Relaxed surfaces of NiZnGa2 (P42/mnm)

Miller indices refer to the conventional cell with roughly a = 6.2 Å, c = 6.3 Å. A slab's termination, or an adsorbate's site, needn't be the most stable one. Unless it was free, the lattice is the bulk crystal's, which may come from another functional.

A (111) slab (24 Ga, 12 Ni and 12 Zn atoms), relaxed in r2SCAN with the first 16 atoms held:
48
Lattice="8.7884 0 0 4.3314 7.6468 0 0 0 24.0947" pbc="T T F"
Ga 3.905 2.276 10.586
Zn 6.497 1.226 10.793
Zn 4.269 5.049 10.793
Ga 0.3 0.175 11
Ga 10.42 4.471 11.673
Ga 9.026 6.863 11.673
Ni 8.001 4.664 11.86
Ga 6.026 3.512 12.346
Ni 4.93 1.353 12.591
Zn 8.663 2.488 12.591
Ni 3.607 3.623 12.591
Zn 6.434 6.311 12.591
Ga 2.512 1.464 12.835
Ni 0.536 0.312 13.321
Ga 6.906 0.505 13.509
Ga 3.843 5.76 13.509
Ga 0.154 0.09 6.802
Zn 8.763 2.556 7.098
Zn 6.543 6.365 7.098
Ga 8.462 4.932 7.415
Ga 6.064 1.869 8.159
Ga 4.615 4.355 8.159
Ni 3.786 2.206 8.313
Zn 10.753 3.806 8.489
Zn 8.612 7.48 8.489
Ga 1.817 1.059 8.838
Ni 8.098 1.094 8.989
Ni 4.943 6.507 8.989
Ga 11.327 6.602 9.123
Ni 9.375 5.464 9.702
Ga 8.39 3.234 9.916
Ga 6.948 5.706 9.916
Ga 8.125 4.736 14.203
Zn 10.751 3.759 14.335
Zn 8.569 7.501 14.335
Ga 4.541 2.647 14.602
Ga 8.965 1.708 15.429
Ga 5.905 6.959 15.429
Ni 12.287 7.161 15.41
Ni 9.206 3.914 16.137
Ni 7.942 6.081 16.137
Ga 10.365 6.041 16.193
Zn 6.584 1.247 16.448
Zn 4.33 5.115 16.448
Ni 4.764 2.777 16.847
Ga 6.818 3.974 16.774
Ga 4.016 0.587 16.962
Ga 2.49 3.205 16.962

A (101) slab (48 Ga, 24 Ni and 24 Zn atoms), relaxed in r2SCAN:
96
Lattice="6.2585 0 0 0 17.5767 0 0 0 27.1612" pbc="T T F"
Zn 0.443 15.68 7.346
Ga 2.26 17.362 7.31
Ga 0.984 13.069 7.352
Ga 2.008 8.848 7.543
Zn 2.692 11.292 7.497
Ga 6.015 7.825 7.868
Ga 5.148 11.661 8.475
Ni 4.059 0.754 8.562
Ga 5.252 2.803 8.593
Ga 3.737 7.012 8.606
Ni 4.131 9.494 8.603
Ni 5.439 13.989 8.615
Ni 5.309 5.306 8.691
Ga 4.229 15.969 8.653
Zn 3.056 4.401 8.789
Zn 3.098 13.473 8.948
Zn 0.076 0.207 8.982
Ga 2.166 1.908 9.252
Ga 1.116 6.168 9.442
Zn 0.246 9.789 9.514
Ni 0.884 3.805 9.76
Ni 0.925 12.43 9.86
Ga 1.016 14.947 9.875
Ni 2.259 16.973 9.854
Ni 2.207 8.249 9.974
Ga 2.592 10.73 10.192
Ga 4.115 0.48 10.91
Ga 5.262 4.697 10.918
Ga 4.34 8.901 10.938
Ga 5.246 13.484 10.916
Zn 0.144 2.036 11.238
Zn 3.166 6.52 11.312
Zn 3.286 15.397 11.356
Ga 2.198 3.926 11.69
Zn 0.044 11.179 11.754
Ga 2.126 12.944 11.819
Ga 1.04 17.16 11.811
Ga 1.005 8.389 11.908
Ni 5.387 0.555 12.915
Ni 4.074 4.962 12.891
Ga 3.884 11.214 12.858
Ni 4.089 13.732 12.949
Ga 4.09 2.515 12.973
Ni 5.36 9.335 13.016
Ga 5.411 15.672 13.041
Zn 0.024 4.163 13.39
Ga 5.203 6.945 13.363
Zn 3.164 17.366 13.459
Zn 0.035 13.143 13.702
Ga 2.073 5.986 13.798
Zn 3.153 8.769 13.772
Ni 2.231 3.596 14.145
Ga 2.282 14.836 14.12
Ga 0.961 10.416 14.188
Ni 2.258 12.376 14.246
Ni 0.96 16.776 14.212
Ga 0.755 1.718 14.303
Ni 0.945 7.969 14.271
Ga 4.134 4.543 15.253
Ga 5.255 17.564 15.342
Zn 3.174 1.752 15.407
Ga 4.169 13.348 15.35
Ga 5.327 9.005 15.471
Zn 0.037 6.412 15.849
Zn 0.157 15.111 15.806
Zn 3.274 10.895 15.923
Ga 1.211 4.031 16.224
Ga 2.133 8.235 16.243
Ga 2.117 17.024 16.245
Ga 0.986 12.451 16.251
Ga 5.722 2.201 16.969
Ni 5.336 4.682 17.187
Ni 4.054 0.501 17.301
Ni 5.388 13.535 17.307
Ga 4.146 15.561 17.286
Ni 4.014 9.127 17.401
Zn 3.375 3.142 17.647
Ga 4.245 6.764 17.72
Ga 5.295 11.024 17.909
Zn 3.205 12.724 18.179
Zn 6.227 17.035 18.214
Zn 6.185 8.53 18.372
Ni 2.179 7.626 18.47
Ga 1.1 14.539 18.508
Ni 2.31 16.519 18.546
Ni 1.001 3.438 18.558
Ga 0.608 5.92 18.555
Ga 2.122 10.128 18.568
Ni 0.93 12.178 18.6
Ga 2.019 1.271 18.686
Ga 2.886 5.106 19.293
Ga 5.138 4.083 19.618
Zn 5.821 1.64 19.664
Zn 3.572 14.828 19.815
Ga 4.114 17.439 19.809
Ga 5.389 13.146 19.852

A (112) slab (40 Ga, 20 Ni and 20 Zn atoms), relaxed in r2SCAN with the first 24 atoms held:
80
Lattice="8.8509 0 0 0 10.7891 0 0 0 26.6335" pbc="T T F"
Ni 0 8.134 11.3
Ga 4.425 5.02 11.551
Ga 0 10.452 11.604
Ni 1.314 1.662 12.051
Ni 7.537 1.662 12.051
Ga 0 3.661 12.499
Ga 4.425 9.092 12.552
Ni 0 5.979 12.803
Ga 3.041 2.562 13.343
Ga 5.809 2.562 13.343
Zn 2.213 5.241 13.317
Zn 6.638 5.241 13.317
Ga 1.384 7.92 13.29
Ga 7.467 7.92 13.29
Zn 2.213 10.636 13.317
Zn 6.638 10.636 13.317
Ni 4.425 4.504 13.831
Ga 0 1.39 14.082
Ga 4.425 6.821 14.135
Ni 3.112 8.82 14.582
Ni 5.739 8.82 14.582
Ga 4.425 0.03 15.03
Ga 0 5.462 15.082
Ni 4.425 2.348 15.333
Ga 4.786 9.319 7.695
Ga 8.801 0.397 7.783
Ni 8.818 2.699 7.85
Zn 6.563 1.694 7.864
Zn 2.245 1.861 7.86
Ga 4.308 6.73 7.853
Ga 7.263 4.314 8.161
Ga 1.419 4.394 8.195
Zn 1.793 7.189 8.348
Ga 2.473 10.105 8.312
Zn 6.633 7.545 8.528
Ni 6.774 10.083 8.612
Ni 4.399 0.948 8.668
Ga 4.414 3.346 8.791
Ga -0.001 8.826 8.869
Ni 3.109 5.371 9.453
Ni 5.7 5.403 9.457
Ga 8.849 2.172 10.076
Ni 4.417 9.669 10.239
Ga 5.996 0.753 10.472
Ga 4.341 7.325 10.495
Ga 3.098 0.839 10.707
Zn 2.151 8.999 10.714
Zn 2.299 3.483 10.762
Zn 6.538 3.488 10.773
Ga 7.447 6.215 10.806
Zn 6.654 8.961 10.823
Ga 1.462 6.236 10.893
Ga 2.964 4.246 15.74
Zn 6.622 1.521 15.811
Ga 5.83 4.267 15.828
Zn 2.275 1.483 15.92
Zn 2.126 6.999 15.872
Zn 6.738 6.994 15.86
Ga 1.328 9.643 15.927
Ga 0.084 3.157 16.139
Ga 7.28 9.729 16.162
Ni 0.009 0.813 16.394
Ga 4.427 8.31 16.558
Ni 1.317 5.111 17.181
Ni 7.577 5.079 17.177
Ga 4.426 1.656 17.765
Ga 0.012 7.136 17.843
Ni 6.503 0.399 18.021
Ni 0.026 9.535 17.965
Zn 6.644 2.937 18.105
Ga 1.953 0.377 18.322
Zn 2.632 3.293 18.286
Ga 3.006 6.088 18.439
Ga 6.013 6.169 18.472
Ga 0.117 3.753 18.78
Ni 4.459 7.783 18.784
Zn 2.18 8.621 18.774
Zn 6.714 8.788 18.77
Ga 8.49 1.164 18.939
Ga 4.475 10.086 18.85

A (201) slab (32 Ga, 16 Ni and 16 Zn atoms), relaxed in r2SCAN with the first 24 atoms held:
64
Lattice="6.2585 0 0 0 13.8359 0 0 0 25.4643" pbc="T T F"
Ni 0.929 10.585 10.77
Ga 2.151 8.628 11.147
Ga 0.979 1.767 11.176
Zn 0 6.838 11.337
Zn 3.129 13.756 11.337
Ga 4.108 5.049 11.526
Ga 5.28 11.909 11.497
Ni 5.33 3.092 11.904
Ni 2.2 6.418 12.165
Ga 0.979 4.461 12.542
Ga 2.151 11.437 12.572
Zn 3.129 2.671 12.732
Zn 0 9.589 12.732
Ga 5.28 0.882 12.922
Ga 4.108 7.742 12.893
Ni 4.058 12.761 13.299
Ni 0.929 2.251 13.561
Ga 2.151 0.294 13.938
Ga 0.979 7.27 13.967
Zn 3.129 5.423 14.128
Zn 0 12.341 14.128
Ga 5.28 3.576 14.288
Ga 4.108 10.551 14.317
Ni 5.33 8.594 14.695
Ga 3.127 5.094 7.312
Ga 5.424 3.659 7.426
Zn 1.023 7.533 7.78
Ni 4.027 1.876 7.915
Ni 0.905 5.13 8.049
Ga 1.876 2.936 8.154
Zn 6.242 1.003 8.325
Ga 0.841 9.91 8.411
Ga 5.1 6.24 8.625
Ga 4.041 13.351 8.638
Ni 5.333 11.471 9.216
Ni 2.202 0.923 9.365
Ga 1.04 12.731 9.542
Zn 3.067 10.874 9.604
Ga 2.185 6.057 9.752
Zn 0.109 4.14 10.027
Ga 5.079 9.235 10.017
Ga 4.102 2.215 10.157
Ni 4.08 7.222 10.542
Ni 2.176 11.902 14.914
Zn 6.076 1.229 15.414
Ga 2.125 3.135 15.394
Ga 1.056 9.95 15.548
Ga 5.198 6.397 15.609
Ga 3.991 13.065 15.837
Zn 3.188 8.371 15.97
Ni 4.097 4.417 16.056
Ni 0.91 7.648 16.28
Ga 1.161 13.009 16.762
Ga 2.26 5.86 16.887
Ga 5.383 9.121 17.232
Zn 0.124 4.382 17.262
Ni 5.368 0.202 17.402
Ga 4.567 2.484 17.442
Zn 5.36 11.563 17.593
Ni 2.377 3.501 17.682
Zn 2.988 0.677 17.91
Ga 0.762 1.835 18.067
Zn 5.828 6.783 18.193
Ga 4.105 4.967 18.629

A (111) slab (48 Ga, 24 Ni and 24 Zn atoms), relaxed in r2SCAN:
96
Lattice="8.8509 0 0 0 15.1856 0 0 0 24.7681" pbc="T T F"
Zn 2.299 14.037 7.045
Zn 6.551 14.037 7.045
Ga 4.425 12.855 7.115
Ga 0 6.22 7.309
Ga 2.903 1.536 7.915
Ga 5.948 1.536 7.915
Ni 4.425 3.261 8.112
Ga 1.387 8.913 8.078
Ga 7.464 8.913 8.078
Ni 0 10.819 8.131
Ga 4.425 5.643 8.179
Ga 0 13.207 8.229
Zn 2.264 11.552 8.271
Zn 6.587 11.552 8.271
Zn 2.216 4.147 8.45
Zn 6.635 4.147 8.45
Ni 1.28 0.078 8.791
Ni 7.571 0.078 8.791
Ga 0 2.134 8.824
Ga 4.425 9.657 8.847
Ni 3.184 7.624 8.861
Ni 5.667 7.624 8.861
Ni 0 4.407 9.423
Ni 4.425 11.965 9.399
Ga 1.398 6.415 9.701
Ga 7.453 6.415 9.701
Ga 2.983 13.943 9.734
Ga 5.868 13.943 9.734
Ga 4.425 3.058 10.38
Ga 0 10.686 10.382
Zn 2.184 1.319 10.624
Zn 6.667 1.319 10.624
Zn 2.371 8.914 10.704
Zn 6.48 8.914 10.704
Ga 4.425 7.038 10.799
Ga 0 14.825 10.773
Ga 1.439 3.939 11.296
Ga 7.412 3.939 11.296
Ga 2.962 11.521 11.25
Ga 5.889 11.521 11.25
Ni 4.425 13.489 11.623
Ni 0 5.886 11.657
Ga 0 8.221 12.026
Ga 4.425 0.63 12.088
Ni 3.085 2.652 12.384
Ni 5.766 2.652 12.384
Zn 2.194 6.501 12.381
Zn 6.657 6.501 12.381
Ni 1.322 10.245 12.384
Ni 7.529 10.245 12.384
Zn 2.194 13.989 12.387
Zn 6.657 13.989 12.387
Ga 4.425 4.674 12.68
Ga 0 12.269 12.742
Ni 4.425 7.001 13.145
Ni 0 14.604 13.111
Ga 1.439 1.365 13.472
Ga 7.412 1.365 13.472
Ga 2.962 8.969 13.518
Ga 5.889 8.969 13.518
Ga 0 5.664 13.995
Ga 4.425 13.452 13.969
Zn 2.184 3.985 14.144
Zn 6.667 3.985 14.144
Zn 2.371 11.575 14.064
Zn 6.48 11.575 14.064
Ga 4.425 2.246 14.388
Ga 0 9.803 14.386
Ga 2.983 6.547 15.034
Ga 5.868 6.547 15.034
Ga 1.398 14.074 15.067
Ga 7.453 14.074 15.067
Ni 0 0.897 15.345
Ni 4.425 8.525 15.369
Ga 0 3.17 15.944
Ga 4.425 10.833 15.921
Ni 3.184 12.865 15.908
Ni 5.667 12.865 15.908
Ni 1.28 5.226 15.977
Ni 7.571 5.226 15.977
Zn 2.216 1.157 16.318
Zn 6.635 1.157 16.318
Ga 0 7.282 16.539
Zn 2.264 8.938 16.497
Zn 6.587 8.938 16.497
Ni 0 9.671 16.637
Ga 4.425 14.847 16.589
Ni 4.425 2.043 16.656
Ga 1.387 11.577 16.69
Ga 7.464 11.577 16.69
Ga 2.903 3.768 16.853
Ga 5.948 3.768 16.853
Ga 0 14.27 17.459
Zn 2.299 6.453 17.723
Zn 6.551 6.453 17.723
Ga 4.425 7.635 17.653

A (212) slab (40 Ga, 20 Ni and 20 Zn atoms), relaxed in r2SCAN with the first 24 atoms held:
80
Lattice="8.7884 0 0 4.3314 13.2658 0 0 0 24.3443" pbc="T T F"
Ga 4.094 2.943 10.402
Ni 9.513 6.31 10.407
Ga 6.214 9.561 10.445
Zn 6.685 3.722 11.136
Zn 8.851 10.355 11.136
Ga 11.488 11.15 11.826
Ni 3.858 1.135 11.865
Ga 9.277 4.502 11.87
Ga 6.277 1.094 12.13
Ga 8.488 7.742 12.086
Ni 5.118 11.016 12.059
Zn 0.126 0.042 12.172
Zn 2.291 6.675 12.172
Ga 7.094 12.256 12.215
Ni 8.252 2.334 12.286
Ga 4.883 5.608 12.258
Ga 1.883 2.2 12.518
Ga 4.094 8.848 12.475
Ni 9.513 12.216 12.48
Zn 4.52 2.995 13.209
Zn 6.685 9.628 13.209
Ga 7.157 3.79 13.899
Ni 3.858 7.04 13.937
Ga 9.277 10.407 13.943
Zn 4.642 11.75 7.08
Ga 7.151 12.799 7.596
Zn 4.676 1.528 7.705
Ga 4.89 5.877 7.657
Ga 7.118 0.332 7.758
Ni 8.227 2.452 7.912
Ga 1.878 2.576 7.864
Ga 9.047 7.059 7.866
Zn 6.524 7.839 7.974
Ga 4.628 9.454 7.957
Ni 9.402 12.42 7.968
Ni 3.881 3.752 8.213
Ni 0.76 0.429 8.328
Ga 6.277 3.594 8.312
Ga 8.582 10.304 8.354
Zn 8.953 4.596 8.613
Zn 11.226 10.999 8.585
Ga 2.651 5.318 9.493
Ni 8.169 8.497 9.77
Ga 4.782 11.93 9.853
Zn 2.409 0.749 10.015
Ni 5.09 5.086 10.037
Ga 7.146 6.239 10.02
Zn 4.424 7.402 10.038
Ga 10.585 8.446 9.967
Ga 8.563 1.812 10.052
Ni 3.762 9.701 10.212
Ga 9.24 12.912 10.187
Ni 9.618 3.633 14.147
Ga 4.2 0.432 14.156
Ga 6.25 7.05 14.239
Ni 8.258 8.259 14.309
Ga 4.86 11.551 14.29
Zn 11.026 12.502 14.298
Ga 2.766 4.907 14.378
Zn 8.923 5.92 14.369
Ga 10.666 8.155 14.435
Ga 8.549 1.445 14.598
Ni 5.186 4.867 14.649
Zn 4.628 8.811 15.542
Zn 2.156 2.287 15.73
Ga 4.828 3.003 15.995
Ni 12.66 12.879 15.991
Ga 7.209 9.727 16.104
Ni 9.619 9.526 16.155
Ni 4.007 0.901 16.368
Ga 8.564 3.621 16.39
Ga 4.263 6.311 16.401
Ni 5.237 10.896 16.428
Zn 6.838 5.496 16.476
Ga 6.305 0.583 16.642
Ga 8.581 7.378 16.622
Ga 11.587 10.789 16.565
Zn 8.793 11.8 16.587
Ga 6.281 13.03 16.575
Zn 11.246 7.919 17.01

A (101) slab (24 Ga, 12 Ni and 12 Zn atoms), relaxed in r2SCAN with the first 16 atoms held:
48
Lattice="6.2585 0 0 0 8.7884 0 0 0 26.7268" pbc="T T F"
Ga 0.979 3.843 11.384
Ga 2.151 8.237 11.384
Ni 4.058 0.473 12.494
Ni 5.33 4.867 12.494
Ga 5.28 2.449 12.758
Ga 4.108 6.843 12.758
Zn 3.129 4.206 13.146
Zn 0 8.6 13.146
Ga 2.151 1.569 13.535
Ga 0.979 5.963 13.535
Ni 0.929 3.544 13.798
Ni 2.2 7.939 13.798
Ga 4.108 0.175 14.909
Ga 5.28 4.569 14.909
Zn 0 1.977 15.343
Zn 3.129 6.372 15.343
Ga 0.743 0.262 6.921
Ga 2.386 4.656 6.921
Ga 4.208 2.764 8.15
Ga 5.179 7.159 8.15
Zn 0.157 4.342 8.177
Zn 2.972 8.737 8.177
Ni 5.209 0.727 8.378
Ni 4.179 5.122 8.378
Ga 0.866 1.834 9.215
Ga 2.263 6.228 9.215
Ni 2.212 3.708 9.405
Ni 0.918 8.102 9.405
Zn 3.305 1.692 10.434
Zn 6.083 6.086 10.434
Ga 4.067 4.39 10.618
Ga 5.32 8.784 10.618
Ga 2.037 3.873 15.846
Ga 1.092 8.267 15.846
Ni 5.343 0.366 16.851
Ga 4.108 2.357 16.933
Ni 4.044 4.76 16.851
Ga 5.28 6.751 16.933
Zn 6.224 3.924 17.813
Zn 3.164 8.319 17.813
Ga 1 1.37 18.162
Ni 2.275 3.346 18.168
Ga 2.129 5.764 18.162
Ni 0.854 7.74 18.168
Ga 4.111 4.299 19.407
Ga 5.277 8.693 19.407
Zn 3.545 1.682 19.454
Zn 5.843 6.076 19.454

A (101) slab (40 Ga, 20 Ni and 20 Zn atoms), relaxed in r2SCAN with the first 16 atoms held:
80
Lattice="6.2585 0 0 0 8.7884 0 0 0 35.5143" pbc="T T F"
Ga 2.151 3.78 15.777
Ga 0.979 8.174 15.777
Ni 5.33 0.41 16.888
Ni 4.058 4.805 16.888
Ga 4.108 2.386 17.152
Ga 5.28 6.78 17.152
Zn 0 4.143 17.54
Zn 3.129 8.537 17.54
Ga 0.979 1.506 17.928
Ga 2.151 5.9 17.928
Ni 2.2 3.482 18.192
Ni 0.929 7.876 18.192
Ga 5.28 0.112 19.302
Ga 4.108 4.506 19.302
Zn 3.129 1.915 19.737
Zn 0 6.309 19.737
Ga 0.71 0.385 6.924
Ga 2.419 4.779 6.924
Zn 2.951 0.022 8.13
Ga 4.236 2.864 8.145
Zn 0.179 4.416 8.13
Ga 5.152 7.258 8.145
Ni 5.187 0.812 8.422
Ni 4.2 5.207 8.422
Ga 0.857 1.912 9.227
Ga 2.272 6.306 9.227
Ni 2.222 3.768 9.378
Ni 0.907 8.162 9.378
Zn 3.344 1.699 10.35
Zn 6.044 6.094 10.35
Ga 5.352 0.036 10.657
Ga 4.036 4.43 10.657
Ga 1.08 3.941 11.398
Ga 2.05 8.335 11.398
Ni 4.042 0.536 12.503
Ni 5.346 4.93 12.503
Ga 5.208 2.547 12.743
Ga 4.18 6.941 12.743
Zn 3.117 4.381 13.231
Zn 0.012 8.776 13.231
Ga 2.178 1.683 13.346
Ga 0.951 6.078 13.346
Ni 0.927 3.591 13.795
Ni 2.203 7.986 13.795
Ga 4.073 0.212 14.913
Ga 5.314 4.607 14.913
Zn 0.032 1.969 15.315
Zn 3.098 6.363 15.315
Ga 1.001 3.724 20.182
Ga 2.128 8.118 20.182
Ni 4.057 0.322 21.278
Ni 5.331 4.716 21.278
Ga 5.269 2.3 21.581
Ga 4.119 6.694 21.581
Zn 3.145 4.099 22.02
Zn 6.243 8.493 22.02
Ga 2.167 1.431 22.326
Ga 0.962 5.826 22.326
Ni 0.928 3.39 22.564
Ni 2.201 7.784 22.564
Ga 4.067 0.011 23.721
Ga 5.321 4.405 23.721
Zn 0.148 1.869 24.268
Zn 2.981 6.263 24.268
Ga 2.051 3.735 24.614
Ga 1.078 8.13 24.614
Ni 5.348 0.212 25.629
Ga 4.081 2.189 25.641
Ni 4.039 4.606 25.629
Ga 5.307 6.583 25.641
Zn 6.205 3.71 26.598
Zn 3.183 8.104 26.598
Ni 2.273 3.158 26.927
Ni 0.856 7.552 26.927
Ga 1.021 1.17 26.981
Ga 2.108 5.564 26.981
Zn 3.573 1.497 28.185
Ga 4.096 4.113 28.179
Zn 5.814 5.892 28.185
Ga 5.292 8.507 28.179

A (100) slab (32 Ga, 16 Ni and 16 Zn atoms), relaxed in r2SCAN:
64
Lattice="6.1698 0 0 0 12.5171 0 0 0 26.4971" pbc="T T F"
Zn 3.085 6.091 7.078
Zn 0 10.009 7.555
Ga 1.573 2.219 8.034
Ga 4.597 2.219 8.034
Ni 3.085 3.915 7.987
Ga 1.781 8.187 7.988
Ga 4.389 8.187 7.988
Ni 3.085 10.209 7.989
Ga 1.354 5.206 8.874
Ga 4.816 5.206 8.874
Ga 1.573 11.743 8.854
Ga 4.596 11.743 8.854
Ni 0 0.994 9.192
Ni 0 7.181 9.198
Zn 3.085 3.308 10.227
Zn 0 9.387 10.178
Zn 3.085 9.458 10.169
Zn 0 3.128 10.266
Ni 0 5.366 11.037
Ni 0 11.608 10.965
Ga 1.519 0.972 11.078
Ga 4.65 0.972 11.078
Ga 1.507 7.245 11.081
Ga 4.663 7.245 11.081
Ga 1.588 10.396 12.232
Ga 4.581 10.396 12.232
Ni 3.085 2.2 12.324
Ga 1.56 4.142 12.303
Ga 4.61 4.142 12.303
Ni 3.085 8.45 12.34
Zn 3.085 0.002 13.249
Zn 3.085 6.256 13.248
Zn 0 12.481 13.223
Zn 0 6.295 13.274
Ga 1.56 2.116 14.194
Ga 4.61 2.116 14.194
Ni 3.085 4.059 14.173
Ni 3.085 10.325 14.157
Ga 1.588 8.38 14.266
Ga 4.581 8.38 14.266
Ga 1.519 5.287 15.419
Ga 4.65 5.287 15.419
Ga 1.507 11.531 15.416
Ga 4.663 11.531 15.416
Ni 0 0.893 15.46
Ni 0 7.167 15.532
Zn 0 3.13 16.231
Zn 3.085 2.951 16.27
Zn 3.085 9.318 16.328
Zn 0 9.389 16.319
Ni 0 5.265 17.306
Ni 0 11.595 17.299
Ga 1.354 1.052 17.623
Ga 4.816 1.052 17.623
Ga 1.573 7.033 17.643
Ga 4.596 7.033 17.643
Ni 3.085 2.344 18.51
Ga 1.573 4.039 18.463
Ga 4.597 4.039 18.463
Ni 3.085 8.566 18.508
Ga 1.781 10.589 18.509
Ga 4.389 10.589 18.509
Zn 0 8.767 18.942
Zn 3.085 0.167 19.419

A (211) slab (40 Ga, 20 Ni and 20 Zn atoms), relaxed in r2SCAN with the first 31 atoms held:
80
Lattice="8.7884 0 0 0.1256 10.7884 0 0 0 27.2284" pbc="T T F"
Ga 1.757 7.513 11.291
Ni 8.127 7.269 11.403
Zn 6.497 0.078 11.543
Zn 6.56 5.472 11.543
Ni 4.993 3.675 11.682
Ga 2.574 3.431 11.795
Ga 0.3 0.999 12.088
Ga 6.151 8.193 12.245
Ni 3.733 8.007 12.439
Ga 3.968 5.686 12.592
Zn 8.726 3.683 12.817
Zn 8.788 9.077 12.817
Ga 4.695 1.679 13.042
Ni 5.056 10.147 13.195
Ga 2.637 9.961 13.389
Ga 8.362 6.366 13.546
Ga 6.089 3.934 13.84
Ni 3.67 3.69 13.952
Zn 2.103 1.893 14.092
Zn 2.166 7.287 14.092
Ni 0.536 0.096 14.231
Ga 7.031 10.641 14.344
Ga 4.757 8.209 14.637
Ga 1.694 4.614 14.794
Ni 8.064 4.428 14.988
Ga 8.3 2.107 15.141
Zn 4.269 0.104 15.366
Zn 4.331 5.498 15.366
Ga 0.363 8.889 15.591
Ni 0.599 6.568 15.744
Ga 6.968 6.382 15.938
Zn 8.756 0.287 7.506
Ga 7.864 8.84 7.64
Ga 4.779 8.814 7.898
Zn 0.28 5.097 8.046
Ni 4.934 6.527 8.211
Ga 8.507 2.725 8.287
Ga 2.612 6.471 8.274
Zn 2.031 9.233 8.556
Ga 6.067 0.187 8.807
Zn 2.312 3.587 8.888
Ni 3.872 10.754 8.873
Ga 7.086 6.661 9.062
Ni 0.599 7.314 9.11
Ga 1.757 1.015 9.533
Ga 4.603 4.666 9.547
Ni 8.073 0.85 9.876
Zn 4.326 2.036 9.91
Ga 8.483 9.313 10.188
Zn 4.468 7.35 10.303
Ni 0.621 2.915 10.659
Ga 0.488 5.274 10.679
Ga 6.983 2.761 10.805
Ga 4.047 9.963 10.99
Ga 3.858 2.786 16.124
Ga 1.646 0.458 16.356
Ni 8.011 0.126 16.546
Zn 6.421 3.764 16.575
Zn 6.594 9.08 16.731
Ni 4.995 7.302 16.785
Ga 2.557 7.035 16.912
Ga 0.241 4.624 17.215
Ni 3.614 0.878 17.549
Ga 6.017 1.017 17.498
Zn 8.532 7.289 17.822
Ga 4.18 9.363 17.882
Ni 4.923 2.995 18.235
Zn 0.186 1.614 18.309
Ga 4.715 5.299 18.273
Ga 8.4 9.883 18.724
Ga 2.608 2.683 18.883
Ni 3.648 7.306 18.939
Zn 2.187 10.558 19.071
Ga 7.029 3.292 19.228
Ni 0.517 3.743 19.296
Zn 2.351 5.293 19.484
Ga 5.916 7.618 19.452
Ga 1.671 7.98 19.846
Ni 8.111 7.964 19.982
Ga 8.515 5.715 20.178

A (310) slab (48 Ga, 24 Ni and 24 Zn atoms), relaxed in r2SCAN:
96
Lattice="6.1698 0 0 0 19.7912 0 0 0 24.6798" pbc="T T F"
Zn 3.085 2.154 6.917
Ga 1.486 9.236 7.095
Ga 4.684 9.236 7.095
Ni 0 2.559 7.202
Zn 0 5.045 7.211
Ni 3.085 18.836 7.154
Ga 1.35 12.53 7.333
Ga 4.82 12.53 7.333
Zn 3.085 14.707 7.294
Ga 1.277 0.482 7.424
Ga 4.893 0.482 7.424
Zn 0 14.779 7.369
Ni 0 7.514 7.553
Ga 1.69 17.052 7.747
Ga 4.479 17.052 7.747
Ni 3.085 10.801 7.773
Ga 1.722 6.514 8.74
Ga 4.448 6.514 8.74
Ga 1.533 3.32 8.752
Ga 4.636 3.32 8.752
Ni 3.085 13.015 9.089
Zn 3.085 8.93 9.328
Ni 0 16.385 9.257
Zn 0 18.776 9.368
Zn 3.085 19.106 9.428
Ni 0 1.376 9.483
Zn 0 8.727 9.56
Ni 3.085 4.795 9.72
Ga 1.57 11.241 9.684
Ga 4.6 11.241 9.684
Ga 1.45 14.515 9.794
Ga 4.719 14.515 9.794
Ni 3.085 7.098 10.831
Ga 1.508 17.059 11.021
Ga 4.662 17.059 11.021
Ga 1.508 0.635 11.123
Ga 4.662 0.635 11.123
Zn 3.085 2.895 11.179
Zn 0 3.047 11.162
Ni 0 10.49 11.219
Zn 3.085 12.879 11.444
Ga 1.626 5.298 11.522
Ga 4.544 5.298 11.522
Zn 0 12.846 11.58
Ga 1.619 8.719 11.711
Ga 4.551 8.719 11.711
Ni 0 15.237 11.655
Ni 3.085 18.605 11.784
Ni 3.085 1.186 12.896
Ni 0 4.555 13.025
Ga 1.619 11.072 12.969
Ga 4.551 11.072 12.969
Zn 0 6.945 13.1
Zn 3.085 6.913 13.236
Ga 1.626 14.493 13.158
Ga 4.544 14.493 13.158
Ni 0 9.301 13.46
Zn 0 16.745 13.518
Zn 3.085 16.896 13.5
Ga 1.508 19.156 13.557
Ga 4.662 19.156 13.557
Ga 1.508 2.732 13.659
Ga 4.662 2.732 13.659
Ni 3.085 12.693 13.849
Ga 1.45 5.277 14.886
Ga 4.719 5.277 14.886
Ga 1.57 8.551 14.996
Ga 4.6 8.551 14.996
Ni 3.085 14.996 14.96
Zn 0 11.064 15.12
Ni 0 18.416 15.196
Zn 3.085 0.685 15.252
Zn 0 1.016 15.312
Ni 0 3.406 15.423
Zn 3.085 10.861 15.352
Ni 3.085 6.777 15.591
Ga 1.722 13.277 15.94
Ga 4.448 13.277 15.94
Ga 1.533 16.471 15.928
Ga 4.636 16.471 15.928
Ga 1.69 2.739 16.933
Ga 4.479 2.739 16.933
Ni 3.085 8.99 16.907
Ni 0 12.277 17.127
Zn 0 5.012 17.311
Ga 1.35 7.261 17.347
Ga 4.82 7.261 17.347
Ga 1.277 19.31 17.256
Ga 4.893 19.31 17.256
Zn 3.085 5.084 17.386
Ni 3.085 0.955 17.526
Zn 0 14.746 17.468
Ni 0 17.232 17.478
Ga 1.486 10.555 17.585
Ga 4.684 10.555 17.585
Zn 3.085 17.638 17.763
